Relaxed structures from a DFT study of an Al dangling bond (backed by three N) near the interface of Si3N4 on the polar faces of Al0.25Ga0.75N

They can include metastable forms and reference structures, such as a clean host or a free molecule. Learned potentials proposed many of the starting structures, and made any amorphous part.

A periodic cell (Al20Ga55H20N146Si50, charge +1), relaxed in HSE06:
291
Lattice="11.4786 0 0 -0.4415 11.4701 0 -0.3003 -0.2072 23.7841" pbc="T T T"
H 7.315 10.321 0.023
N 10.198 1.203 0.479
N 0.039 6.633 0.533
N 9.174 4.409 0.679
N 6.994 1.983 0.807
N 3.831 2.716 0.832
N 0.75 3.523 0.838
N 6.087 5.027 0.759
N 2.122 8.904 0.849
N 10.564 9.686 0.835
N 4.304 11.08 0.77
N 8.306 7.374 0.918
N 5.244 8.044 0.913
N 1.635 0.42 0.97
N 3.098 5.807 0.974
N 7.475 10.424 1.012
Ga 8.746 2.499 1.243
Ga 10.14 7.86 1.329
Al 9.254 10.975 1.325
Ga 6.539 0.275 1.418
Ga 3.364 0.895 1.437
Al 0.404 1.682 1.36
Ga 5.687 3.194 1.393
Ga 10.952 4.874 1.393
Ga 7.832 5.575 1.435
Al 4.765 6.27 1.449
Ga 1.786 7.054 1.37
Al 0.839 10.193 1.429
Ga 2.576 4.093 1.458
Ga 6.988 8.633 1.541
Ga 3.902 9.331 1.492
N 9.231 10.944 3.247
N 0.359 1.76 3.285
N 8.796 2.515 3.26
N 10.967 4.847 3.313
N 10.104 7.844 3.293
N 0.863 10.082 3.341
N 6.529 0.206 3.371
N 3.494 0.956 3.39
N 5.663 3.324 3.355
N 2.574 4.054 3.411
N 7.828 5.549 3.363
N 4.83 6.332 3.373
N 1.733 7.117 3.371
N 3.9 9.324 3.42
N 6.951 8.616 3.451
Ga 1.687 0.452 3.919
Ga 6.999 2.014 3.919
Ga 9.203 4.29 3.944
Al 3.044 5.834 3.906
Ga 10.548 9.648 3.929
Ga 10.102 1.246 3.95
Ga 3.908 2.757 3.982
Ga 0.804 3.522 3.969
Al 6.091 5.058 3.969
Ga -0.031 6.612 3.985
Ga 8.332 7.343 3.971
Al 5.219 8.081 4.009
Al 2.143 8.856 3.994
Ga 7.454 10.436 3.964
Ga 4.348 11.143 4.03
N 3.004 5.848 5.841
N 1.694 0.468 5.917
N 10.107 1.231 5.921
N 6.992 1.96 5.899
N 3.902 2.752 5.929
N 0.778 3.541 5.944
N 9.253 4.303 5.9
N 6.111 5.045 5.857
N -0.028 6.563 5.939
N 8.338 7.362 5.911
N 5.197 8.132 5.891
N 2.169 8.855 5.899
N 10.539 9.652 5.884
N 7.427 10.457 5.921
N 4.374 11.131 5.986
Al 6.553 0.215 6.526
Ga 8.759 2.506 6.504
Ga 5.675 3.262 6.525
Ga 2.585 4.06 6.503
Al 10.98 4.812 6.511
Ga 7.875 5.562 6.491
Ga 4.779 6.324 6.505
Al 1.727 7.095 6.481
Ga 10.114 7.874 6.526
Ga 6.979 8.645 6.497
Al 3.901 9.366 6.518
Ga 0.835 10.139 6.538
Ga 9.211 10.91 6.536
Ga 3.467 0.966 6.553
Ga 0.39 1.74 6.573
N 6.546 0.218 8.436
N 10.986 4.808 8.41
N 7.831 5.555 8.43
N 1.732 7.095 8.376
N 6.95 8.626 8.446
N 3.929 9.33 8.412
N 3.439 1.001 8.523
N 8.753 2.508 8.456
N 5.636 3.287 8.488
N 2.631 4.018 8.47
N 4.835 6.319 8.469
N 10.107 7.916 8.472
N 0.851 10.18 8.519
N 9.212 10.906 8.496
N 0.422 1.706 8.65
Ga 9.197 4.319 9.026
Al 6.111 5.036 9.047
Ga -0.035 6.62 9.019
Ga 8.316 7.36 9.012
Al 5.229 8.09 9.024
Al 1.765 0.414 9.139
Ga 10.034 1.22 9.082
Ga 6.974 2.002 9.09
Al 3.908 2.761 9.097
Ga 0.864 3.591 9.077
Ga 3.038 5.828 9.083
Ga 2.166 8.849 9.105
Ga 7.423 10.401 9.084
Ga 4.327 11.129 9.06
Ga 10.563 9.689 9.19
N 9.201 4.313 10.95
N 6.132 5.001 10.942
N -0.013 6.648 10.944
N 8.345 7.381 10.921
N 5.215 8.088 10.913
N 3.907 2.765 10.998
N 2.971 5.847 11.03
N 7.435 10.413 11.049
N 4.267 11.05 11.003
N 1.692 0.447 11.105
N 10.078 1.29 11.081
Al 0.382 1.743 11.136
N 7.047 1.981 11.062
N 0.832 3.531 11.112
N 2.181 8.809 11.075
N 10.561 9.756 11.213
Ga 10.959 4.886 11.527
Ga 6.469 0.169 11.594
Al 8.785 2.589 11.585
Ga 5.677 3.232 11.63
Ga 7.86 5.623 11.583
Ga 4.79 6.276 11.556
Ga 10.096 7.896 11.604
Ga 6.984 8.592 11.565
Al 3.931 9.265 11.604
Ga 3.497 0.972 11.712
Al 1.674 7.072 11.675
Ga 2.629 4.07 11.78
Ga 9.129 11.004 11.773
Ga 0.94 10.091 11.88
H 3.68 1.117 13.291
N 6.096 0.032 13.424
N 8.966 2.94 13.385
N 10.799 5.2 13.45
N 6.977 8.275 13.45
N 8.079 5.764 13.495
N 5.014 6.105 13.452
N 1.388 7.157 13.544
N 9.987 7.811 13.494
N 2.954 4.286 13.65
N 4.053 8.689 13.553
N 5.573 3.139 13.731
N 9.025 0.002 13.809
N 1.564 9.829 13.812
H -0.016 4.527 13.864
Si 9.158 4.567 13.93
H 6.541 3.395 13.95
Si 8.391 7.409 14.011
Si 5.486 7.615 14.043
H 4.258 9.619 13.95
Si -0.218 6.842 14.117
Si 4.554 4.657 14.214
Si 2.38 8.343 14.316
H 0.507 2.576 14.394
H 9.309 10.973 14.375
Si 5.612 1.356 14.463
Si 6.953 11.192 14.489
Si 8.836 1.73 14.575
N 0.559 3.392 14.988
Si 2.181 3.92 15.118
Si 0.888 10.6 15.109
N 7.264 1.391 15.153
N 1.498 0.819 15.323
N 10.668 10.642 15.537
N 9.207 4.311 15.594
N 10.114 1.838 15.749
N 3.36 2.745 15.693
N 8.457 7.855 15.714
N 4.651 0.478 15.761
N 5.681 7.658 15.752
N 6.582 10.182 15.785
N 4.691 4.836 15.944
N -0.393 6.789 15.864
Si 10.621 3.46 16.024
N 2.798 8.054 16.005
Si 3.007 1.184 16.12
Si -0.11 0.795 16.151
H 9.036 5.095 16.209
N 1.938 5.262 16.241
Si 7.028 8.592 16.293
Si 4.365 7.934 16.747
N 1.291 10.05 16.746
Si 4.52 3.344 16.838
Si 9.798 7.58 16.751
Si 5.263 10.872 16.778
H 6.412 2.069 16.934
Si 0.486 5.755 17.006
Si 3.43 5.399 17.054
Si -0.364 10.193 17.158
Si 2.507 9.171 17.447
N 4.236 9.581 17.372
N 11.072 4.213 17.462
N 5.674 2.362 17.577
H 6.809 6.051 17.694
N 2.562 1.364 17.761
N 10.301 8.909 17.792
N -0.151 0.31 17.861
N 9.399 6.426 17.941
N 4.043 6.707 17.948
N 6.831 0.127 18.031
N 3.478 4.008 18.05
N 7.074 8.773 18.005
H 2.047 0.613 18.192
N 0.6 6.748 18.437
H 8.712 2.151 18.591
Si 7.927 5.993 18.651
Si 7.357 10.366 18.731
Si 2.665 2.729 18.788
Si 10.059 3.892 18.904
Si 5.884 1.285 19.011
N 9.652 2.211 18.968
N 8.353 4.43 19.2
Si 10.565 6.514 19.229
N 2.101 8.85 19.178
Si 10.357 0.685 19.281
N 8.969 10.674 19.349
Si 10.1 9.298 19.491
Si 6.496 8.127 19.569
Si 4.268 6.281 19.671
N 4.971 -0.071 19.808
N 1.305 3.031 19.829
Si 1.599 7.268 19.785
N 3.827 2.283 19.949
N 10.933 4.979 19.928
N 5.417 4.906 20.022
N 2.559 5.863 20.123
N 7.492 6.862 20.099
N 4.888 7.928 20.116
N 6.395 2.485 20.223
N 9.889 7.774 20.169
N 6.634 9.755 20.17
N 2.132 0.323 20.349
Si 7.1 4.056 20.294
N -0.032 9.892 20.436
Si 1.712 10.065 20.422
Si 1.126 4.66 20.469
Si 4.889 3.366 20.605
Si 3.766 0.729 20.651
Si 4.777 9.74 20.652
Si 1.124 1.6 20.907
N 10.985 0.935 20.999
H -0.39 10.702 20.956
Si 8.685 7.373 21.321
H 0.144 8.221 21.345
N 0.69 7.362 21.394
N 3.133 9.891 21.517
Si 7.256 10.09 21.769
N 8.371 0.274 22.023
N 7.342 4.324 22.033
N 0.77 4.827 22.182
N 9.541 6.027 22.212
N 8.193 8.74 22.177
H 7.565 0.826 22.33
N 4.06 0.941 22.328
N 4.498 3.641 22.26
N 5.525 10.148 22.254
Si 9.808 1.253 22.38
N 1.662 2.294 22.397
N 10.104 3.032 22.385
H 5.453 6.138 22.388
Si -0.172 6.237 22.49
Si 8.953 4.404 22.688
Si 5.755 4.749 22.786
Si 4.047 10.829 22.803
Si 3.415 2.412 22.895
Si 0.364 3.348 22.896
H 1.888 8.69 23.612
H 10.22 9.466 23.597
H 7.952 7.333 23.693
H 4.975 7.89 23.678

A periodic cell (Al20Ga55H20N146Si50, net moment 1 μB), relaxed in HSE06:
291
Lattice="11.4786 0 0 -0.4415 11.4701 0 -0.3003 -0.2072 23.7841" pbc="T T T"
H 7.302 10.318 0.018
N 10.199 1.202 0.471
N 0.041 6.633 0.53
N 9.174 4.41 0.674
N 6.993 1.982 0.798
N 3.833 2.716 0.828
N 0.752 3.524 0.832
N 6.09 5.028 0.759
N 2.125 8.902 0.844
N 10.565 9.684 0.827
N 4.306 11.078 0.767
N 8.307 7.375 0.917
N 5.246 8.044 0.913
N 1.638 0.418 0.955
N 3.101 5.808 0.959
N 7.474 10.422 1.006
Ga 8.745 2.5 1.241
Ga 10.142 7.86 1.332
Al 9.254 10.972 1.319
Ga 6.54 0.276 1.42
Ga 3.365 0.895 1.433
Al 0.407 1.681 1.354
Ga 5.689 3.192 1.394
Ga 10.953 4.874 1.39
Ga 7.834 5.575 1.438
Ga 1.789 7.053 1.371
Al 0.841 10.192 1.423
Ga 2.58 4.096 1.454
Al 4.765 6.27 1.451
Ga 6.99 8.633 1.544
Ga 3.903 9.331 1.494
N 9.23 10.94 3.235
N 0.36 1.759 3.27
N 8.795 2.517 3.25
N 10.966 4.849 3.304
N 10.105 7.844 3.292
N 0.864 10.078 3.33
N 6.53 0.207 3.369
N 3.497 0.957 3.38
N 5.665 3.323 3.353
N 2.578 4.056 3.401
N 7.828 5.549 3.362
N 4.829 6.331 3.372
N 1.735 7.115 3.368
N 3.9 9.324 3.419
N 6.951 8.616 3.451
Ga 1.69 0.45 3.915
Ga 10.101 1.245 3.94
Ga 7.001 2.015 3.926
Ga 9.205 4.289 3.948
Al 3.044 5.832 3.917
Ga 10.549 9.65 3.931
Ga 3.906 2.757 3.986
Ga 0.805 3.523 3.962
Al 6.091 5.058 3.972
Ga -0.031 6.61 3.99
Ga 8.333 7.343 3.976
Al 5.218 8.081 4.013
Al 2.142 8.856 3.997
Ga 7.456 10.437 3.97
Ga 4.348 11.146 4.034
N 3.002 5.846 5.845
N 1.698 0.463 5.889
N 10.101 1.23 5.893
N 6.993 1.96 5.899
N 3.899 2.752 5.928
N 0.778 3.546 5.917
N 9.255 4.301 5.898
N 6.111 5.044 5.858
N -0.028 6.561 5.939
N 8.338 7.362 5.912
N 5.196 8.131 5.893
N 2.167 8.855 5.898
N 10.539 9.654 5.883
N 7.427 10.458 5.921
N 4.372 11.132 5.985
Al 6.552 0.215 6.532
Ga 8.767 2.5 6.513
Ga 5.673 3.26 6.531
Ga 2.574 4.054 6.518
Al 10.986 4.804 6.52
Ga 7.877 5.559 6.496
Ga 4.777 6.322 6.513
Al 1.726 7.096 6.489
Ga 10.116 7.875 6.532
Ga 6.98 8.646 6.504
Al 3.898 9.367 6.523
Ga 0.836 10.15 6.548
Ga 9.215 10.92 6.545
Ga 3.456 0.967 6.563
Ga 0.389 1.74 6.555
N 6.542 0.217 8.436
N 10.994 4.793 8.415
N 7.831 5.555 8.431
N 1.73 7.098 8.379
N 6.95 8.629 8.448
N 3.926 9.331 8.413
N 3.427 1.003 8.526
N 0.423 1.703 8.526
N 8.765 2.502 8.457
N 5.637 3.285 8.489
N 2.617 4.01 8.478
N 4.831 6.317 8.473
N 10.109 7.912 8.473
N 0.85 10.195 8.522
N 9.218 10.92 8.498
Ga 9.203 4.312 9.028
Al 6.11 5.035 9.049
Ga -0.035 6.604 9.023
Ga 8.317 7.361 9.015
Al 5.227 8.092 9.028
Ga 10.1 1.239 9.118
Ga 6.987 2 9.091
Al 3.903 2.76 9.101
Ga 0.848 3.519 9.125
Ga 3.025 5.817 9.088
Ga 2.158 8.86 9.11
Ga 7.434 10.411 9.086
Ga 4.314 11.135 9.064
Al 1.721 0.458 9.17
Ga 10.564 9.694 9.19
N 6.131 5.002 10.942
N -0.016 6.643 10.947
N 8.344 7.382 10.923
N 5.215 8.087 10.916
N 3.909 2.767 11.001
N 9.198 4.314 10.952
N 2.968 5.844 11.035
N 7.441 10.413 11.05
N 4.27 11.049 11.004
N 1.695 0.456 11.103
N 10.086 1.3 11.073
N 7.045 1.981 11.062
N 0.825 3.505 11.12
N 2.179 8.809 11.078
N 10.561 9.752 11.207
Ga 10.971 4.867 11.524
Ga 6.472 0.167 11.59
Al 8.792 2.581 11.579
Ga 5.675 3.231 11.627
Ga 7.863 5.621 11.579
Ga 4.786 6.273 11.555
Ga 10.1 7.899 11.601
Ga 6.986 8.598 11.564
Al 3.929 9.266 11.601
Ga 3.487 0.971 11.707
Al 0.373 1.721 11.688
Al 1.671 7.073 11.673
Ga 2.607 4.059 11.779
Ga 9.144 11.027 11.763
Ga 0.941 10.118 11.871
H 3.753 1.134 13.294
N 6.093 0.014 13.421
N 8.939 2.946 13.385
N 10.794 5.2 13.451
N 8.076 5.769 13.494
N 5.011 6.102 13.453
N 1.387 7.155 13.546
N 9.986 7.813 13.494
N 6.975 8.276 13.451
N 4.053 8.684 13.554
N 5.569 3.139 13.728
N 2.949 4.283 13.655
N 9.014 0.004 13.812
N 1.572 9.829 13.814
H 6.538 3.389 13.95
H -0.02 4.534 13.87
Si 9.151 4.567 13.928
H 4.259 9.617 13.945
Si 8.391 7.41 14.005
Si 5.485 7.612 14.04
Si -0.22 6.84 14.111
Si 4.549 4.652 14.211
H 0.455 2.642 14.291
Si 2.379 8.343 14.312
Si 5.592 1.347 14.441
H 9.31 10.982 14.364
Si 6.948 11.193 14.489
Si 8.83 1.726 14.566
N 0.551 3.381 14.996
N 7.25 1.39 15.144
Si 2.171 3.904 15.116
Si 0.891 10.604 15.103
N 1.513 0.811 15.355
N 10.669 10.648 15.53
N 9.203 4.318 15.594
N 3.363 2.742 15.7
N 8.458 7.856 15.713
N 4.65 0.471 15.764
N 10.095 1.837 15.761
N 5.682 7.655 15.752
N 6.58 10.18 15.787
N 4.694 4.835 15.944
N -0.393 6.79 15.864
Si 10.614 3.457 16.018
N 2.8 8.047 16.005
Si -0.105 0.806 16.13
Si 3.014 1.181 16.132
H 9.045 5.107 16.204
N 1.937 5.251 16.246
Si 7.027 8.591 16.288
Si 9.8 7.584 16.746
Si 4.366 7.931 16.744
N 1.284 10.035 16.744
Si 4.525 3.344 16.836
Si 5.261 10.869 16.773
H 6.403 2.054 16.918
Si 3.431 5.395 17.05
Si 0.484 5.751 17.001
Si -0.368 10.2 17.149
Si 2.504 9.166 17.441
N 4.236 9.578 17.374
N 11.065 4.212 17.46
N 5.679 2.359 17.574
H 6.807 6.055 17.694
N 2.576 1.36 17.776
N 10.299 8.915 17.787
N -0.151 0.316 17.854
N 9.398 6.432 17.94
N 4.044 6.704 17.947
N 6.836 0.124 18.029
N 7.076 8.771 18.003
N 3.487 4.007 18.054
H 2.026 0.622 18.186
N 0.6 6.747 18.435
H 8.736 2.146 18.53
Si 7.927 5.996 18.648
Si 7.361 10.364 18.727
Si 2.668 2.731 18.79
Si 10.058 3.893 18.9
Si 5.895 1.284 19.005
N 9.647 2.212 18.974
N 8.352 4.433 19.196
Si 10.565 6.516 19.224
N 2.103 8.848 19.178
Si 10.359 0.687 19.272
N 8.971 10.675 19.349
Si 10.103 9.3 19.485
Si 6.497 8.127 19.565
Si 4.268 6.281 19.666
N 4.975 -0.063 19.807
N 1.3 3.033 19.823
Si 1.599 7.267 19.781
N 10.929 4.98 19.927
N 3.815 2.293 19.968
N 5.418 4.909 20.023
N 2.558 5.863 20.122
N 7.494 6.864 20.098
N 4.89 7.928 20.115
N 6.393 2.488 20.219
N 9.892 7.777 20.166
N 6.635 9.756 20.167
Si 7.101 4.058 20.29
N 2.135 0.322 20.354
N -0.031 9.893 20.434
Si 1.714 10.065 20.419
Si 1.123 4.661 20.464
Si 3.768 0.733 20.65
Si 4.89 3.369 20.606
Si 4.78 9.743 20.648
Si 1.125 1.602 20.902
H -0.388 10.706 20.949
N 10.986 0.937 20.994
Si 8.688 7.375 21.316
H 0.146 8.222 21.343
N 0.692 7.363 21.394
N 3.137 9.891 21.514
Si 7.258 10.092 21.765
N 8.372 0.275 22.019
N 7.344 4.324 22.029
N 0.77 4.829 22.178
N 9.542 6.03 22.209
N 8.195 8.742 22.173
H 7.567 0.824 22.336
N 4.063 0.941 22.327
N 4.504 3.643 22.262
N 5.528 10.15 22.25
Si 9.81 1.254 22.375
N 1.664 2.297 22.391
N 10.106 3.034 22.38
H 5.458 6.138 22.388
Si -0.171 6.239 22.489
Si 8.955 4.405 22.685
Si 5.759 4.749 22.788
Si 4.049 10.829 22.801
Si 3.419 2.413 22.891
Si 0.366 3.35 22.892
H 1.893 8.685 23.608
H 10.219 9.46 23.589
H 7.954 7.333 23.692
H 4.977 7.889 23.678

A periodic cell (Al20Ga55H20N146Si50, charge -1), relaxed in HSE06:
291
Lattice="11.4786 0 0 -0.4415 11.4701 0 -0.3003 -0.2072 23.7841" pbc="T T T"
H 7.299 10.317 0.014
N 10.2 1.203 0.468
N 0.041 6.634 0.528
N 9.174 4.411 0.672
N 6.993 1.982 0.791
N 3.832 2.717 0.826
N 0.752 3.525 0.83
N 6.092 5.029 0.759
N 2.126 8.902 0.839
N 10.566 9.683 0.821
N 4.307 11.076 0.765
N 1.639 0.417 0.947
N 3.103 5.809 0.949
N 8.308 7.376 0.914
N 5.247 8.043 0.91
N 7.474 10.422 1.001
Ga 8.744 2.5 1.241
Ga 10.143 7.86 1.332
Al 9.254 10.972 1.316
Ga 6.54 0.276 1.419
Ga 3.365 0.895 1.431
Al 0.408 1.68 1.351
Ga 5.689 3.192 1.393
Ga 10.953 4.875 1.389
Ga 7.835 5.577 1.438
Ga 1.791 7.052 1.37
Al 0.842 10.192 1.419
Ga 2.582 4.099 1.452
Al 4.765 6.27 1.451
Ga 6.99 8.633 1.543
Ga 3.903 9.331 1.494
N 8.794 2.519 3.244
N 9.231 10.94 3.229
N 0.362 1.759 3.263
N 5.665 3.325 3.349
N 10.967 4.85 3.299
N 10.105 7.843 3.288
N 0.866 10.077 3.323
N 6.531 0.207 3.363
N 3.498 0.958 3.375
N 2.579 4.059 3.396
N 7.828 5.551 3.359
N 4.828 6.331 3.369
N 1.737 7.115 3.363
N 6.951 8.616 3.447
N 3.901 9.323 3.416
Ga 1.691 0.449 3.915
Ga 10.102 1.246 3.938
Ga 7.001 2.015 3.928
Ga 9.206 4.29 3.947
Al 3.044 5.832 3.923
Ga 10.551 9.65 3.931
Ga 3.907 2.759 3.986
Ga 0.806 3.524 3.961
Al 6.091 5.058 3.974
Ga -0.029 6.61 3.991
Ga 8.333 7.345 3.979
Al 5.219 8.081 4.016
Al 2.143 8.856 3.997
Ga 7.457 10.438 3.971
Ga 4.349 11.146 4.035
N 3.002 5.846 5.846
N 1.701 0.463 5.88
N 10.101 1.231 5.882
N 6.991 1.96 5.894
N 3.899 2.755 5.922
N 0.779 3.548 5.908
N 9.256 4.304 5.891
N 6.111 5.046 5.856
N -0.026 6.561 5.936
N 8.338 7.364 5.91
N 5.197 8.132 5.892
N 2.17 8.853 5.893
N 10.54 9.653 5.875
N 7.428 10.458 5.916
N 4.375 11.131 5.981
Al 6.554 0.215 6.537
Ga 8.767 2.502 6.513
Ga 5.672 3.26 6.536
Ga 2.571 4.053 6.528
Al 10.987 4.803 6.525
Ga 7.878 5.56 6.501
Ga 4.777 6.323 6.521
Al 1.726 7.097 6.497
Ga 10.118 7.875 6.535
Ga 6.981 8.65 6.513
Al 3.898 9.367 6.529
Ga 0.837 10.15 6.549
Ga 9.218 10.922 6.546
Ga 3.458 0.968 6.563
Ga 0.39 1.741 6.555
N 6.547 0.217 8.437
N 8.762 2.508 8.444
N 10.994 4.789 8.412
N 7.83 5.557 8.432
N 1.73 7.099 8.383
N 3.926 9.332 8.415
N 3.435 1.007 8.515
N 0.426 1.701 8.505
N 5.638 3.288 8.489
N 2.615 4.008 8.479
N 4.829 6.32 8.476
N 10.11 7.907 8.469
N 6.952 8.634 8.452
N 0.853 10.195 8.51
N 9.223 10.921 8.487
Ga 9.205 4.311 9.033
Ga -0.036 6.597 9.031
Ga 8.319 7.363 9.021
Al 5.228 8.096 9.036
Ga 10.107 1.246 9.127
Ga 6.993 2.001 9.097
Al 3.902 2.762 9.105
Al 6.11 5.037 9.054
Ga 3.02 5.813 9.099
Ga 2.154 8.865 9.124
Ga 7.448 10.418 9.103
Ga 4.316 11.139 9.07
Al 1.722 0.464 9.171
Ga 0.843 3.501 9.158
Ga 10.567 9.695 9.191
N 6.13 5.007 10.943
N 8.343 7.383 10.927
N 5.217 8.091 10.922
N 10.077 1.316 11.047
N 3.912 2.772 11.003
N 9.194 4.319 10.955
N 2.966 5.841 11.043
N -0.017 6.635 10.953
N 4.283 11.05 11.008
N 1.724 0.451 11.073
N 7.041 1.984 11.063
N 0.818 3.483 11.132
N 2.176 8.813 11.087
N 7.466 10.419 11.062
N 10.567 9.739 11.189
Ga 10.981 4.845 11.528
Ga 6.488 0.163 11.595
Al 8.799 2.578 11.579
Ga 5.675 3.234 11.63
Ga 7.864 5.622 11.581
Ga 4.782 6.273 11.558
Ga 10.104 7.9 11.598
Ga 6.993 8.61 11.57
Al 3.925 9.27 11.604
Ga 3.483 0.975 11.697
Al 1.668 7.076 11.675
Ga 2.582 4.042 11.787
Ga 9.194 11.058 11.791
Al 0.36 1.649 11.893
Ga 0.928 10.157 11.884
H 3.841 1.16 13.302
N 6.084 -0.01 13.421
N 8.903 2.953 13.391
N 10.788 5.195 13.457
N 8.072 5.774 13.498
N 5.006 6.1 13.457
N 9.987 7.812 13.495
N 6.973 8.275 13.457
N 1.386 7.151 13.552
N 4.054 8.68 13.56
N 5.564 3.145 13.723
N 2.943 4.279 13.664
N 8.99 0.008 13.833
N 1.586 9.827 13.825
H -0.029 4.526 13.875
Si 9.14 4.566 13.93
H 4.261 9.614 13.945
H 6.534 3.383 13.951
Si 8.391 7.412 14.004
Si 5.483 7.609 14.041
Si -0.222 6.834 14.11
Si 4.544 4.648 14.21
H 0.433 2.645 14.252
Si 2.378 8.342 14.316
Si 5.55 1.333 14.412
H 9.301 10.994 14.367
Si 6.932 11.197 14.5
Si 8.813 1.724 14.567
N 0.541 3.364 15.005
N 7.219 1.392 15.139
Si 2.159 3.886 15.117
Si 0.88 10.612 15.092
N 1.515 0.805 15.396
N 10.659 10.649 15.533
N 9.2 4.327 15.598
N 3.361 2.733 15.709
N 8.457 7.858 15.715
N 4.637 0.456 15.77
N 10.065 1.839 15.784
N 5.68 7.648 15.757
N 6.568 10.176 15.796
N 4.694 4.83 15.946
N -0.393 6.788 15.867
Si 10.606 3.453 16.017
N 2.8 8.037 16.011
Si -0.116 0.813 16.114
Si 3.012 1.172 16.15
H 9.057 5.124 16.201
N 1.934 5.239 16.254
Si 7.024 8.589 16.287
Si 9.801 7.586 16.744
Si 4.364 7.927 16.748
N 1.274 10.021 16.742
Si 4.524 3.339 16.835
Si 5.25 10.863 16.773
H 6.385 2.033 16.901
Si 3.43 5.388 17.049
Si 0.481 5.744 16.999
Si -0.371 10.205 17.146
Si 2.497 9.161 17.436
N 4.231 9.571 17.385
N 11.055 4.211 17.464
N 5.678 2.35 17.573
H 6.801 6.055 17.698
N 2.586 1.353 17.799
N 10.297 8.917 17.789
N -0.155 0.319 17.856
N 9.394 6.437 17.941
N 6.837 0.119 18.031
N 4.045 6.696 17.951
N 7.076 8.767 18.006
N 3.493 4.004 18.061
H 1.988 0.636 18.178
N 0.597 6.741 18.437
H 8.76 2.14 18.479
Si 7.925 5.998 18.646
Si 7.361 10.36 18.726
Si 2.666 2.732 18.795
Si 10.055 3.891 18.9
Si 5.905 1.281 19
N 9.637 2.21 18.985
N 8.348 4.434 19.195
Si 10.562 6.515 19.222
N 2.1 8.845 19.182
Si 10.358 0.686 19.269
N 8.969 10.673 19.355
Si 10.103 9.3 19.483
Si 6.494 8.126 19.564
Si 4.264 6.279 19.666
N 4.975 -0.057 19.81
N 1.289 3.033 19.821
Si 1.596 7.265 19.78
N 10.921 4.98 19.93
N 3.795 2.305 19.994
N 5.417 4.91 20.029
N 2.555 5.861 20.125
N 7.492 6.863 20.1
N 4.888 7.926 20.117
N 6.386 2.489 20.218
N 9.893 7.777 20.168
N 6.632 9.755 20.167
Si 7.098 4.057 20.288
N 2.133 0.319 20.363
N -0.032 9.891 20.439
Si 1.713 10.063 20.419
Si 1.116 4.66 20.462
Si 4.887 3.372 20.609
Si 4.779 9.745 20.646
Si 3.765 0.737 20.651
Si 1.123 1.602 20.902
N 10.984 0.937 20.995
H -0.389 10.705 20.952
Si 8.687 7.376 21.315
H 0.145 8.223 21.346
N 0.691 7.364 21.397
N 3.137 9.889 21.514
Si 7.258 10.092 21.762
N 8.371 0.275 22.02
N 7.345 4.322 22.028
N 0.767 4.83 22.177
N 9.54 6.031 22.21
N 8.194 8.742 22.172
N 5.528 10.15 22.25
H 7.568 0.821 22.348
N 4.064 0.941 22.33
N 4.508 3.645 22.267
Si 9.809 1.254 22.372
N 1.664 2.299 22.39
N 10.105 3.035 22.379
H 5.465 6.14 22.39
Si -0.172 6.24 22.489
Si 8.955 4.406 22.683
Si 5.762 4.75 22.788
Si 4.049 10.829 22.8
Si 3.419 2.414 22.889
Si 0.365 3.35 22.891
H 1.896 8.683 23.604
H 10.218 9.459 23.584
H 7.955 7.334 23.689
H 4.976 7.888 23.675
